Relaxed structures from a DFT study of perovskite CaHfO3; (110) film at 0% biaxial strain

They can include metastable forms, forms that only their symmetry keeps from distorting, and reference structures, such as a clean host or a free molecule. Many lattices were held, and may come from another functional. Learned potentials proposed many of the starting structures, and made any amorphous part.

A crystal, started in the perovskite structure (CaHfO3), loosely relaxed in PBEsol while clamped as a (110) film:
{"group": "Pnma", "cell": {"a": 5.68, "b": 7.949, "c": 5.621}, "sites": [["Ca", "4c", 0.0467, 0.25, 0.4883], ["Hf", "4a", 0, 0, 0], ["O", "4c", 0.0389, 0.75, 0.1052], ["O", "8d", 0.2014, 0.5558, 0.7005]]}

A crystal, started in the perovskite structure (CaHfO3), loosely relaxed in PBEsol while clamped as a (110) film:
{"group": "Pnma", "cell": {"a": 5.621, "b": 7.949, "c": 5.574}, "sites": [["Ca", "4c", 0.0477, 0.75, 0.9884], ["Hf", "4b", 0, 0, 0.5], ["O", "4c", 0.039, 0.25, 0.6056], ["O", "8d", 0.1989, 0.0563, 0.198]]}

A crystal, started in the perovskite structure (CaHfO3), relaxed in PBEsol while clamped as a (110) film:
{"group": "P-1", "cell": {"a": 5.579, "b": 5.669, "c": 7.939, "alpha": 90.64, "beta": 90.66, "gamma": 90.07}, "sites": [["Ca", "2i", 0.0121, 0.9516, 0.2484], ["Ca", "2i", 0.4876, 0.4516, 0.2507], ["Hf", "1c", 0, 0.5, 0], ["Hf", "1d", 0.5, 0, 0], ["Hf", "1f", 0.5, 0, 0.5], ["Hf", "1g", 0, 0.5, 0.5], ["O", "2i", 0.1061, 0.4608, 0.7505], ["O", "2i", 0.1991, 0.2005, 0.0555], ["O", "2i", 0.1992, 0.2006, 0.4431], ["O", "2i", 0.3006, 0.6995, 0.444], ["O", "2i", 0.3011, 0.7015, 0.0569], ["O", "2i", 0.3939, 0.9604, 0.7493]]}

A crystal, started in the perovskite structure (CaHfO3), relaxed in r2SCAN+rVV10 while clamped as a (110) film:
{"group": "P-1", "cell": {"a": 5.583, "b": 5.671, "c": 7.942, "alpha": 90.62, "beta": 90.64, "gamma": 90.07}, "sites": [["Ca", "2i", 0.0115, 0.9518, 0.2485], ["Ca", "2i", 0.4882, 0.4518, 0.2507], ["Hf", "1c", 0, 0.5, 0], ["Hf", "1d", 0.5, 0, 0], ["Hf", "1f", 0.5, 0, 0.5], ["Hf", "1g", 0, 0.5, 0.5], ["O", "2i", 0.1045, 0.462, 0.7504], ["O", "2i", 0.1988, 0.2003, 0.0544], ["O", "2i", 0.199, 0.2004, 0.4443], ["O", "2i", 0.3009, 0.6994, 0.445], ["O", "2i", 0.3015, 0.7012, 0.0558], ["O", "2i", 0.3955, 0.9616, 0.7493]]}

A crystal, started in the perovskite structure (CaHfO3), relaxed in LDA while clamped as a (110) film:
{"group": "P-1", "cell": {"a": 5.525, "b": 5.621, "c": 7.861, "alpha": 90.69, "beta": 90.71, "gamma": 90.09}, "sites": [["Ca", "2i", 0.0131, 0.9493, 0.2482], ["Ca", "2i", 0.4865, 0.4493, 0.2508], ["Hf", "1c", 0, 0.5, 0], ["Hf", "1d", 0.5, 0, 0], ["Hf", "1f", 0.5, 0, 0.5], ["Hf", "1g", 0, 0.5, 0.5], ["O", "2i", 0.1093, 0.4592, 0.7505], ["O", "2i", 0.1981, 0.1997, 0.0571], ["O", "2i", 0.1987, 0.2001, 0.4412], ["O", "2i", 0.3012, 0.6988, 0.4421], ["O", "2i", 0.3021, 0.7008, 0.0589], ["O", "2i", 0.3907, 0.9587, 0.7492]]}
